Relaxed crystal structures

Y3Ga5O12 (Ia-3d), relaxed in r2SCANh:
{"group": "Ia-3d", "cell": {"a": 12.252}, "sites": [["Y", "24c", 0.125, 0, 0.25], ["Ga", "16a", 0, 0, 0], ["Ga", "24d", 0.375, 0, 0.25], ["O", "96h", 0.0277, 0.0551, 0.6499]]}

Y11Ga20AsO48 (P1), relaxed in r2SCANh:
{"group": "P1", "cell": {"a": 10.648, "b": 10.619, "c": 10.591, "alpha": 70.73, "beta": 70.62, "gamma": 109.64}, "sites": [["As", "1a", 0.4187, 0.1024, 0.7579], ["Y", "1a", 0.6274, 0.8728, 0.2505], ["Y", "1a", 0.7491, 0.3773, 0.374], ["Y", "1a", 0.2492, 0.624, 0.623], ["Y", "1a", 0.1254, 0.3749, 0.2502], ["Y", "1a", 0.8772, 0.6269, 0.7508], ["Y", "1a", 0.2396, 0.1241, 0.1289], ["Y", "1a", 0.7544, 0.8744, 0.8746], ["Y", "1a", 0.3733, 0.2475, 0.3805], ["Y", "1a", 0.6247, 0.7496, 0.6248], ["Y", "1a", 0.1208, 0.7516, 0.1243], ["Y", "1a", 0.8778, 0.2505, 0.8771], ["Ga", "1a", 0.0052, 0.0015, -0.0036], ["Ga", "1a", 0.4967, 0.4958, 0.5014], ["Ga", "1a", 0.0008, 0.502, 0.4991], ["Ga", "1a", -0.0004, -0.0011, 0.5016], ["Ga", "1a", 0.4921, -0.0057, 0.4952], ["Ga", "1a", 0.5061, -0.0024, 0.0064], ["Ga", "1a", 0.499, 0.4983, 0.0014], ["Ga", "1a", 0.0009, 0.5025, -0.0015], ["Ga", "1a", 0.6315, 0.3841, 0.737], ["Ga", "1a", 0.3739, 0.6223, 0.2529], ["Ga", "1a", 0.7587, 0.1276, 0.6286], ["Ga", "1a", 0.2502, 0.8767, 0.3705], ["Ga", "1a", 0.8739, 0.1265, 0.2491], ["Ga", "1a", 0.1304, 0.8807, 0.7508], ["Ga", "1a", 0.2493, 0.3751, 0.8748], ["Ga", "1a", 0.7518, 0.6264, 0.1235], ["Ga", "1a", 0.6259, 0.2528, 0.1261], ["Ga", "1a", 0.374, 0.7453, 0.8722], ["Ga", "1a", 0.8729, 0.7485, 0.3775], ["Ga", "1a", 0.125, 0.2514, 0.6239], ["O", "1a", 0.6758, 0.9762, 0.4071], ["O", "1a", 0.3221, 0.0215, 0.5841], ["O", "1a", 0.096, 0.4205, 0.8763], ["O", "1a", 0.9026, 0.5789, 0.1255], ["O", "1a", 0.6202, 0.5249, 0.7962], ["O", "1a", 0.3777, 0.4721, 0.205], ["O", "1a", 0.7095, 0.0804, 0.8271], ["O", "1a", 0.3007, 0.9249, 0.1682], ["O", "1a", 0.8745, 0.0814, 0.096], ["O", "1a", 0.1072, 0.8994, 0.9205], ["O", "1a", 0.7946, 0.9725, 0.6229], ["O", "1a", 0.2012, 0.0254, 0.3765], ["O", "1a", 0.8238, 0.4199, 0.7031], ["O", "1a", 0.1778, 0.5825, 0.2958], ["O", "1a", 0.4049, 0.5274, 0.6783], ["O", "1a", 0.5967, 0.4737, 0.3183], ["O", "1a", 0.7051, 0.622, 0.9715], ["O", "1a", 0.2949, 0.3803, 0.0281], ["O", "1a", 0.6769, 0.7055, 0.418], ["O", "1a", 0.3233, 0.3091, 0.5659], ["O", "1a", 0.0964, 0.6803, 0.5241], ["O", "1a", 0.903, 0.3225, 0.4723], ["O", "1a", 0.6234, 0.0978, 0.0829], ["O", "1a", 0.3867, 0.9129, 0.904], ["O", "1a", 0.7941, 0.8226, 0.0834], ["O", "1a", 0.1934, 0.1758, 0.9323], ["O", "1a", 0.8225, 0.4058, 0.9734], ["O", "1a", 0.1789, 0.5994, 0.0266], ["O", "1a", 0.406, 0.8766, 0.4096], ["O", "1a", 0.5876, 0.1182, 0.6071], ["O", "1a", 0.8749, 0.7929, 0.5311], ["O", "1a", 0.1181, 0.2035, 0.4726], ["O", "1a", 0.0796, 0.4051, 0.6232], ["O", "1a", 0.919, 0.5964, 0.3762], ["O", "1a", 0.9749, 0.8794, 0.7055], ["O", "1a", 0.0244, 0.1211, 0.296], ["O", "1a", 0.4173, 0.7955, 0.6742], ["O", "1a", 0.5858, 0.2048, 0.3251], ["O", "1a", 0.5257, 0.8202, 0.0959], ["O", "1a", 0.4893, 0.1732, 0.8762], ["O", "1a", 0.975, 0.0958, 0.8215], ["O", "1a", 0.0252, 0.9036, 0.1827], ["O", "1a", 0.4189, 0.6249, 0.4047], ["O", "1a", 0.5917, 0.3852, 0.5835], ["O", "1a", 0.5269, 0.705, 0.8771], ["O", "1a", 0.4721, 0.2921, 0.1204], ["O", "1a", 0.0833, 0.6794, 0.7948], ["O", "1a", 0.9203, 0.3247, 0.2029]]}

Y11Ga20SbO48 (C2), relaxed in r2SCANh:
{"group": "C2", "cell": {"a": 12.263, "b": 17.356, "c": 10.609, "beta": 125.17}, "sites": [["Y", "2a", 0, 0, 0], ["Y", "2a", 0, 0.4997, 0], ["Y", "2b", 0, 0.2494, 0.5], ["Y", "4c", 0.0631, 0.0623, 0.3752], ["Y", "4c", 0.0632, 0.686, 0.8748], ["Y", "4c", 0.1865, 0.3114, 0.1236], ["Y", "4c", 0.187, 0.4371, 0.6259], ["Ga", "4c", 0.0002, 0.3741, 0.2504], ["Ga", "4c", 0.0014, 0.8752, 0.2473], ["Ga", "4c", 0.0613, 0.187, 0.8739], ["Ga", "4c", 0.0622, 0.5612, 0.374], ["Ga", "4c", 0.1877, 0.8115, 0.1241], ["Ga", "4c", 0.1891, 0.938, 0.6242], ["Ga", "4c", 0.2488, 0.249, 0.4979], ["Ga", "4c", 0.249, 0.6246, 0.7498], ["Ga", "4c", 0.2499, 0.1244, 0.7503], ["Ga", "4c", 0.2496, 0.4993, 0.9989], ["Sb", "2b", 0, 0.7621, 0.5], ["O", "4c", 0.007, 0.286, 0.8731], ["O", "4c", 0.0071, 0.4623, 0.3729], ["O", "4c", 0.0591, 0.1105, 0.1677], ["O", "4c", 0.0648, 0.6336, 0.6796], ["O", "4c", 0.0756, 0.9765, 0.8447], ["O", "4c", 0.0774, 0.7739, 0.3457], ["O", "4c", 0.0857, 0.1657, 0.7218], ["O", "4c", 0.0879, 0.5824, 0.2224], ["O", "4c", 0.1052, 0.8612, 0.6617], ["O", "4c", 0.1088, 0.888, 0.1658], ["O", "4c", 0.1294, 0.4221, 0.9541], ["O", "4c", 0.1296, 0.3267, 0.4549], ["O", "4c", 0.1335, 0.0355, 0.6276], ["O", "4c", 0.1342, 0.7131, 0.1278], ["O", "4c", 0.1367, 0.3328, 0.7235], ["O", "4c", 0.1372, 0.4152, 0.2228], ["O", "4c", 0.1432, 0.8135, 0.9257], ["O", "4c", 0.1441, 0.9359, 0.4266], ["O", "4c", 0.1755, 0.1717, 0.5452], ["O", "4c", 0.1757, 0.5769, 0.0449], ["O", "4c", 0.2146, 0.1859, 0.0702], ["O", "4c", 0.2155, 0.5636, 0.5716], ["O", "4c", 0.2285, 0.0211, 0.1545], ["O", "4c", 0.2373, 0.7284, 0.6618]]}

Y11CuGa20O48 (C2), relaxed in r2SCANh:
{"group": "C2", "cell": {"a": 12.19, "b": 17.447, "c": 10.603, "beta": 125.3}, "sites": [["Y", "2a", 0, 0.0009, 0], ["Y", "2a", 0, 0.5, 0], ["Cu", "2b", 0, 0.3076, 0.5], ["Y", "4c", 0.0611, 0.0646, 0.3782], ["Y", "4c", 0.0628, 0.6853, 0.8758], ["Y", "4c", 0.1886, 0.3104, 0.126], ["Y", "4c", 0.1925, 0.4428, 0.6307], ["Ga", "4c", 0.0011, 0.3752, 0.2462], ["Ga", "4c", 0.0015, 0.8732, 0.2489], ["Ga", "4c", 0.0631, 0.1856, 0.8768], ["Ga", "4c", 0.0622, 0.5615, 0.373], ["Ga", "4c", 0.1897, 0.8081, 0.1307], ["Ga", "4c", 0.1839, 0.9349, 0.6217], ["Ga", "4c", 0.2461, 0.2435, 0.5056], ["Ga", "4c", 0.2498, 0.6258, 0.7486], ["Ga", "4c", 0.2464, 0.1231, 0.7473], ["Ga", "4c", 0.2514, 0.4988, 1.0021], ["Y", "2b", 0, 0.7496, 0.5], ["O", "4c", 0.0073, 0.285, 0.8717], ["O", "4c", 0.0078, 0.4619, 0.3723], ["O", "4c", 0.0603, 0.1103, 0.1659], ["O", "4c", 0.0575, 0.6383, 0.6665], ["O", "4c", 0.0734, 0.9742, 0.8467], ["O", "4c", 0.0775, 0.7719, 0.3435], ["O", "4c", 0.0933, 0.1579, 0.7365], ["O", "4c", 0.0842, 0.5801, 0.219], ["O", "4c", 0.1069, 0.8591, 0.6678], ["O", "4c", 0.1133, 0.8869, 0.168], ["O", "4c", 0.1316, 0.4203, 0.9546], ["O", "4c", 0.1267, 0.3247, 0.462], ["O", "4c", 0.1324, 0.0317, 0.6288], ["O", "4c", 0.1335, 0.7113, 0.1289], ["O", "4c", 0.1273, 0.3308, 0.71], ["O", "4c", 0.1385, 0.413, 0.2255], ["O", "4c", 0.1462, 0.8118, 0.9332], ["O", "4c", 0.1465, 0.9341, 0.4273], ["O", "4c", 0.1838, 0.1621, 0.5473], ["O", "4c", 0.1732, 0.575, 0.0433], ["O", "4c", 0.2174, 0.186, 0.0763], ["O", "4c", 0.2134, 0.5631, 0.573], ["O", "4c", 0.2317, 0.0223, 0.1553], ["O", "4c", 0.2319, 0.7276, 0.6516]]}

Y11AuGa20O48 (C2), relaxed in r2SCANh:
{"group": "C2", "cell": {"a": 12.243, "b": 17.418, "c": 10.651, "beta": 125.36}, "sites": [["Y", "2a", 0, 0.0013, 0], ["Y", "2a", 0, 0.5009, 0], ["Au", "2b", 0, 0.3064, 0.5], ["Y", "4c", 0.0608, 0.065, 0.378], ["Y", "4c", 0.0628, 0.6851, 0.8752], ["Y", "4c", 0.1891, 0.3107, 0.1263], ["Y", "4c", 0.1928, 0.4428, 0.6312], ["Ga", "4c", 0.0017, 0.3764, 0.2422], ["Ga", "4c", 0.0015, 0.8738, 0.2505], ["Ga", "4c", 0.0629, 0.186, 0.8768], ["Ga", "4c", 0.0629, 0.5612, 0.373], ["Ga", "4c", 0.1843, 0.8089, 0.1248], ["Ga", "4c", 0.1841, 0.9356, 0.6217], ["Ga", "4c", 0.2499, 0.2421, 0.5047], ["Ga", "4c", 0.2495, 0.6254, 0.7495], ["Ga", "4c", 0.2464, 0.1238, 0.7475], ["Ga", "4c", 0.2515, 0.4993, 0.0027], ["Y", "2b", 0, 0.7494, 0.5], ["O", "4c", 0.0064, 0.2853, 0.873], ["O", "4c", 0.0085, 0.4614, 0.3717], ["O", "4c", 0.0608, 0.1106, 0.1664], ["O", "4c", 0.0575, 0.6375, 0.6672], ["O", "4c", 0.0737, 0.9748, 0.847], ["O", "4c", 0.0759, 0.7715, 0.3441], ["O", "4c", 0.0935, 0.1583, 0.7371], ["O", "4c", 0.0847, 0.5805, 0.2196], ["O", "4c", 0.1073, 0.8596, 0.6672], ["O", "4c", 0.1123, 0.8873, 0.1687], ["O", "4c", 0.1316, 0.4211, 0.9564], ["O", "4c", 0.1345, 0.3252, 0.4559], ["O", "4c", 0.1322, 0.0326, 0.6284], ["O", "4c", 0.1324, 0.7116, 0.128], ["O", "4c", 0.1334, 0.331, 0.7249], ["O", "4c", 0.139, 0.4144, 0.2237], ["O", "4c", 0.1437, 0.8122, 0.9298], ["O", "4c", 0.1454, 0.9352, 0.427], ["O", "4c", 0.1848, 0.1626, 0.5476], ["O", "4c", 0.1733, 0.5756, 0.0435], ["O", "4c", 0.2172, 0.1861, 0.0755], ["O", "4c", 0.213, 0.5627, 0.5733], ["O", "4c", 0.2316, 0.022, 0.1548], ["O", "4c", 0.2299, 0.7266, 0.6527]]}

Y11AgGa20O48 (C2), relaxed in r2SCANh:
{"group": "C2", "cell": {"a": 12.238, "b": 17.396, "c": 10.639, "beta": 125.3}, "sites": [["Y", "2a", 0, 0.0013, 0], ["Y", "2a", 0, 0.5011, 0], ["Ag", "2b", 0, 0.2998, 0.5], ["Y", "4c", 0.0609, 0.0654, 0.3779], ["Y", "4c", 0.0627, 0.6855, 0.8752], ["Y", "4c", 0.1888, 0.311, 0.1263], ["Y", "4c", 0.1925, 0.4423, 0.6306], ["Ga", "4c", 0.001, 0.3763, 0.2436], ["Ga", "4c", 0.0011, 0.8741, 0.2502], ["Ga", "4c", 0.0631, 0.1863, 0.8769], ["Ga", "4c", 0.0628, 0.5614, 0.3735], ["Ga", "4c", 0.1849, 0.8096, 0.1249], ["Ga", "4c", 0.1845, 0.936, 0.6219], ["Ga", "4c", 0.2498, 0.243, 0.5047], ["Ga", "4c", 0.2496, 0.6255, 0.7494], ["Ga", "4c", 0.2464, 0.1244, 0.7474], ["Ga", "4c", 0.2514, 0.4996, 0.0025], ["Y", "2b", 0, 0.7497, 0.5], ["O", "4c", 0.0066, 0.2856, 0.8728], ["O", "4c", 0.0084, 0.4616, 0.3727], ["O", "4c", 0.0605, 0.1109, 0.1664], ["O", "4c", 0.0577, 0.6378, 0.667], ["O", "4c", 0.074, 0.9754, 0.8466], ["O", "4c", 0.0758, 0.7718, 0.344], ["O", "4c", 0.093, 0.1596, 0.7359], ["O", "4c", 0.085, 0.581, 0.2202], ["O", "4c", 0.1075, 0.8599, 0.6673], ["O", "4c", 0.1114, 0.8877, 0.168], ["O", "4c", 0.1313, 0.4215, 0.956], ["O", "4c", 0.1341, 0.3257, 0.4571], ["O", "4c", 0.1324, 0.0332, 0.6284], ["O", "4c", 0.1325, 0.7121, 0.128], ["O", "4c", 0.1342, 0.3329, 0.7241], ["O", "4c", 0.1386, 0.4146, 0.2244], ["O", "4c", 0.144, 0.8126, 0.9296], ["O", "4c", 0.1454, 0.9352, 0.427], ["O", "4c", 0.1826, 0.1642, 0.5471], ["O", "4c", 0.1733, 0.5761, 0.0436], ["O", "4c", 0.2172, 0.1863, 0.0755], ["O", "4c", 0.2136, 0.5632, 0.5731], ["O", "4c", 0.2315, 0.0222, 0.155], ["O", "4c", 0.2301, 0.727, 0.6527]]}

Y11MnGa20O48 (C2), relaxed in r2SCANh:
{"group": "C2", "cell": {"a": 12.151, "b": 17.434, "c": 10.548, "beta": 124.97}, "sites": [["Y", "2a", 0, 0, 0], ["Y", "2a", 0, 0.4994, 0], ["Y", "2b", 0, 0.2496, 0.5], ["Y", "4c", 0.0636, 0.0631, 0.375], ["Y", "4c", 0.0653, 0.6847, 0.874], ["Y", "4c", 0.1883, 0.4364, 0.6262], ["Y", "4c", 0.1896, 0.3118, 0.126], ["Mn", "2b", 0, 0.7706, 0.5], ["Ga", "4c", 0.0011, 0.3737, 0.2505], ["Ga", "4c", 0.0021, 0.8763, 0.7485], ["Ga", "4c", 0.0608, 0.1877, 0.8731], ["Ga", "4c", 0.063, 0.5593, 0.374], ["Ga", "4c", 0.1865, 0.8109, 0.1242], ["Ga", "4c", 0.1905, 0.94, 0.6254], ["Ga", "4c", 0.2446, 0.6246, 0.7464], ["Ga", "4c", 0.2445, 0.7489, 0.5052], ["Ga", "4c", 0.2494, 0.4997, 0.9986], ["Ga", "4c", 0.2492, 0.6252, 0.2508], ["O", "4c", 0.0031, 0.2856, 0.8703], ["O", "4c", 0.0079, 0.4607, 0.3736], ["O", "4c", 0.0622, 0.1127, 0.1699], ["O", "4c", 0.063, 0.631, 0.6794], ["O", "4c", 0.0632, 0.7735, 0.3641], ["O", "4c", 0.0749, 0.9778, 0.8443], ["O", "4c", 0.0858, 0.1666, 0.7201], ["O", "4c", 0.0876, 0.5814, 0.2211], ["O", "4c", 0.1074, 0.8856, 0.1696], ["O", "4c", 0.1086, 0.8646, 0.6639], ["O", "4c", 0.1315, 0.4215, 0.9555], ["O", "4c", 0.1325, 0.7136, 0.1318], ["O", "4c", 0.1342, 0.0375, 0.6271], ["O", "4c", 0.1348, 0.3254, 0.4556], ["O", "4c", 0.1353, 0.4163, 0.2211], ["O", "4c", 0.1363, 0.3322, 0.7231], ["O", "4c", 0.1411, 0.8125, 0.9249], ["O", "4c", 0.1441, 0.937, 0.4267], ["O", "4c", 0.176, 0.5779, 0.0439], ["O", "4c", 0.1801, 0.1733, 0.5438], ["O", "4c", 0.2142, 0.1861, 0.0693], ["O", "4c", 0.2141, 0.7293, 0.6535], ["O", "4c", 0.216, 0.5628, 0.5718], ["O", "4c", 0.2278, 0.0202, 0.1554]]}

Y11Ga20VO48 (C2), relaxed in r2SCANh:
{"group": "C2", "cell": {"a": 12.177, "b": 17.357, "c": 10.564, "beta": 125.17}, "sites": [["Y", "2a", 0, 0, 0], ["Y", "2a", 0, 0.5001, 0], ["Y", "2b", 0, 0.2504, 0.5], ["Y", "4c", 0.0614, 0.0631, 0.3739], ["Y", "4c", 0.0635, 0.6881, 0.8736], ["Y", "4c", 0.1885, 0.4372, 0.6248], ["Y", "4c", 0.1908, 0.3134, 0.128], ["Ga", "4c", 0.0005, 0.3753, 0.2499], ["Ga", "4c", 0.0016, 0.8746, 0.7454], ["Ga", "4c", 0.0634, 0.1886, 0.8754], ["Ga", "4c", 0.0642, 0.5622, 0.3777], ["Ga", "4c", 0.1873, 0.8126, 0.1256], ["Ga", "4c", 0.1882, 0.9391, 0.6254], ["Ga", "4c", 0.2438, 0.7509, 0.4999], ["Ga", "4c", 0.249, 0.6262, 0.2513], ["Ga", "4c", 0.2495, 0.0006, 0.9987], ["Ga", "4c", 0.2496, 0.6254, 0.7488], ["V", "2b", 0, 0.7321, 0.5], ["O", "4c", 0.0039, 0.2863, 0.8706], ["O", "4c", 0.0062, 0.4639, 0.3727], ["O", "4c", 0.054, 0.6393, 0.6552], ["O", "4c", 0.0592, 0.1131, 0.1673], ["O", "4c", 0.0637, 0.7687, 0.3531], ["O", "4c", 0.0738, 0.9787, 0.8445], ["O", "4c", 0.0844, 0.5844, 0.2228], ["O", "4c", 0.0871, 0.1675, 0.7221], ["O", "4c", 0.1077, 0.8872, 0.1702], ["O", "4c", 0.1126, 0.8651, 0.6724], ["O", "4c", 0.1317, 0.4224, 0.956], ["O", "4c", 0.1325, 0.7145, 0.1294], ["O", "4c", 0.1342, 0.3275, 0.4558], ["O", "4c", 0.1344, 0.418, 0.2216], ["O", "4c", 0.1348, 0.0382, 0.627], ["O", "4c", 0.1353, 0.3338, 0.7217], ["O", "4c", 0.1433, 0.8137, 0.928], ["O", "4c", 0.1439, 0.9365, 0.4276], ["O", "4c", 0.1752, 0.5785, 0.0456], ["O", "4c", 0.1779, 0.1742, 0.5439], ["O", "4c", 0.2148, 0.7277, 0.6486], ["O", "4c", 0.2178, 0.1861, 0.0735], ["O", "4c", 0.2188, 0.5635, 0.574], ["O", "4c", 0.2311, 0.0231, 0.1559]]}

V2O3 (R-3c), relaxed in r2SCANh:
{"group": "R-3c", "cell": {"a": 5.006, "c": 13.863}, "sites": [["V", "12c", 0, 0, 0.3493], ["O", "18e", 0.3067, 0, 0.25]]}

Y11Ga20AlO48 (C2), relaxed in r2SCANh:
{"group": "C2", "cell": {"a": 12.152, "b": 17.446, "c": 10.606, "beta": 125.39}, "sites": [["Y", "2a", 0, 0, 0], ["Y", "2a", 0, 0.5003, 0], ["Y", "2b", 0, 0.25, 0.5], ["Y", "4c", 0.0611, 0.0633, 0.3731], ["Y", "4c", 0.0626, 0.6892, 0.8741], ["Y", "4c", 0.1889, 0.4364, 0.6251], ["Y", "4c", 0.1921, 0.3159, 0.1261], ["Ga", "4c", 0.0022, 0.3741, 0.2512], ["Ga", "4c", 0.0014, 0.8745, 0.747], ["Ga", "4c", 0.064, 0.189, 0.8776], ["Ga", "4c", 0.0683, 0.5582, 0.3745], ["Ga", "4c", 0.1882, 0.8122, 0.128], ["Ga", "4c", 0.1882, 0.9404, 0.6255], ["Ga", "4c", 0.2365, 0.7508, 0.4922], ["Ga", "4c", 0.2497, 0.6263, 0.2504], ["Ga", "4c", 0.2493, 0.0002, 0.9987], ["Ga", "4c", 0.2484, 0.624, 0.7485], ["Al", "2b", 0, 0.7072, 0.5], ["O", "4c", 0.0011, 0.2859, 0.8687], ["O", "4c", 0.0074, 0.4621, 0.3728], ["O", "4c", 0.0474, 0.6355, 0.654], ["O", "4c", 0.0609, 0.1145, 0.1687], ["O", "4c", 0.0607, 0.7707, 0.3374], ["O", "4c", 0.0721, 0.9799, 0.8454], ["O", "4c", 0.0851, 0.5838, 0.2202], ["O", "4c", 0.0875, 0.1677, 0.7245], ["O", "4c", 0.1081, 0.8881, 0.1688], ["O", "4c", 0.118, 0.8703, 0.6836], ["O", "4c", 0.1318, 0.422, 0.9556], ["O", "4c", 0.133, 0.714, 0.1279], ["O", "4c", 0.1372, 0.326, 0.4557], ["O", "4c", 0.1333, 0.4186, 0.2213], ["O", "4c", 0.1344, 0.0393, 0.626], ["O", "4c", 0.1334, 0.3332, 0.7184], ["O", "4c", 0.1475, 0.8141, 0.9335], ["O", "4c", 0.1442, 0.9369, 0.4284], ["O", "4c", 0.1761, 0.5782, 0.0449], ["O", "4c", 0.1794, 0.1743, 0.545], ["O", "4c", 0.1894, 0.7228, 0.625], ["O", "4c", 0.2183, 0.1874, 0.0786], ["O", "4c", 0.2189, 0.5621, 0.5745], ["O", "4c", 0.2323, 0.0233, 0.1567]]}

Y11Ga20SbO48 (F222), relaxed in r2SCANh:
{"group": "F222", "cell": {"a": 12.259, "b": 17.344, "c": 17.345}, "sites": [["Y", "4a", 0, 0, 0], ["Y", "4b", 0, 0, 0.5], ["Y", "4c", 0.25, 0.25, 0.25], ["Y", "16k", 0.1253, 0.0622, 0.8127], ["Y", "16k", 0.1251, 0.1874, 0.4374], ["Ga", "8e", 0.2501, 0, 0], ["Ga", "8j", 0.0003, 0.25, 0.25], ["Ga", "16k", 0.1245, 0.1875, 0.938], ["Ga", "16k", 0.1249, 0.0626, 0.3123], ["Ga", "16k", 0.1251, 0.125, 0.1251], ["Ga", "16k", 0.1246, 0.1246, 0.6247], ["Sb", "4d", 0.25, 0.25, 0.75], ["O", "16k", 0.025, 0.0836, 0.3887], ["O", "16k", 0.0247, 0.1113, 0.9164], ["O", "16k", 0.0702, 0.0638, 0.2136], ["O", "16k", 0.0699, 0.2138, 0.5639], ["O", "16k", 0.0951, 0.1712, 0.7276], ["O", "16k", 0.0975, 0.2275, 0.1724], ["O", "16k", 0.1524, 0.0775, 0.5223], ["O", "16k", 0.1527, 0.0226, 0.0774], ["O", "16k", 0.1798, 0.0361, 0.6862], ["O", "16k", 0.1799, 0.1863, 0.0365], ["O", "16k", 0.225, 0.1387, 0.3336], ["O", "16k", 0.2256, 0.1649, 0.863]]}

Y11Ga20TiO48 (F222), relaxed in PBEsol:
{"group": "F222", "cell": {"a": 12.215, "b": 17.26, "c": 17.332}, "sites": [["Y", "4a", 0, 0, 0], ["Y", "4b", 0, 0, 0.5], ["Y", "4c", 0.25, 0.25, 0.25], ["Y", "16k", 0.1249, 0.1874, 0.0628], ["Y", "16k", 0.1264, 0.064, 0.6881], ["Ga", "8e", 0.2505, 0, 0], ["Ga", "8j", 0.5031, 0.25, 0.25], ["Ga", "16k", 0.1242, 0.125, 0.3749], ["Ga", "16k", 0.125, 0.0623, 0.1875], ["Ga", "16k", 0.1254, 0.1884, 0.5629], ["Ga", "16k", 0.127, 0.1268, 0.8747], ["Ti", "4d", 0.25, 0.25, 0.75], ["O", "16k", 0.024, 0.0838, 0.1112], ["O", "16k", 0.0259, 0.1104, 0.5834], ["O", "16k", 0.0671, 0.0641, 0.2858], ["O", "16k", 0.068, 0.213, 0.9371], ["O", "16k", 0.0964, 0.2284, 0.3277], ["O", "16k", 0.1082, 0.1765, 0.7719], ["O", "16k", 0.152, 0.0214, 0.4214], ["O", "16k", 0.1525, 0.0784, 0.978], ["O", "16k", 0.181, 0.1865, 0.4636], ["O", "16k", 0.1815, 0.0369, 0.8136], ["O", "16k", 0.2241, 0.1703, 0.6414], ["O", "16k", 0.2255, 0.1396, 0.1668]]}

Y11Ga20CrO48 (C2), relaxed in r2SCANh:
{"group": "C2", "cell": {"a": 12.165, "b": 17.421, "c": 10.55, "beta": 125}, "sites": [["Y", "2a", 0, 0, 0], ["Y", "2a", 0, 0.4997, 0], ["Y", "2b", 0, 0.2495, 0.5], ["Y", "4c", 0.0639, 0.0632, 0.3751], ["Y", "4c", 0.064, 0.6853, 0.8725], ["Y", "4c", 0.1877, 0.4366, 0.6268], ["Y", "4c", 0.1891, 0.3109, 0.1262], ["Cr", "2b", 0, 0.7815, 0.5], ["Ga", "4c", 0.0014, 0.3733, 0.2508], ["Ga", "4c", -0.0005, 0.8756, 0.7499], ["Ga", "4c", 0.0609, 0.1873, 0.8732], ["Ga", "4c", 0.0632, 0.5594, 0.3738], ["Ga", "4c", 0.1874, 0.811, 0.1236], ["Ga", "4c", 0.1913, 0.9401, 0.6238], ["Ga", "4c", 0.2438, 0.625, 0.7457], ["Ga", "4c", 0.2437, 0.7489, 0.5043], ["Ga", "4c", 0.249, 0.4993, 0.9983], ["Ga", "4c", 0.2493, 0.6251, 0.2503], ["O", "4c", 0.0035, 0.2853, 0.871], ["O", "4c", 0.0083, 0.4606, 0.3736], ["O", "4c", 0.0619, 0.1122, 0.1698], ["O", "4c", 0.0633, 0.6306, 0.6814], ["O", "4c", 0.0658, 0.7761, 0.3604], ["O", "4c", 0.0755, 0.9766, 0.8437], ["O", "4c", 0.0857, 0.1663, 0.72], ["O", "4c", 0.0883, 0.5813, 0.2211], ["O", "4c", 0.108, 0.8863, 0.1671], ["O", "4c", 0.1055, 0.8628, 0.6551], ["O", "4c", 0.1305, 0.4213, 0.9548], ["O", "4c", 0.1329, 0.7137, 0.1304], ["O", "4c", 0.134, 0.0369, 0.6272], ["O", "4c", 0.1343, 0.3253, 0.455], ["O", "4c", 0.1364, 0.4157, 0.2212], ["O", "4c", 0.136, 0.3321, 0.7231], ["O", "4c", 0.1425, 0.8133, 0.9242], ["O", "4c", 0.1445, 0.9374, 0.4253], ["O", "4c", 0.176, 0.5777, 0.0438], ["O", "4c", 0.1802, 0.1731, 0.5442], ["O", "4c", 0.2143, 0.1861, 0.0692], ["O", "4c", 0.2139, 0.7291, 0.6532], ["O", "4c", 0.2158, 0.5628, 0.5718], ["O", "4c", 0.2277, 0.0203, 0.155]]}
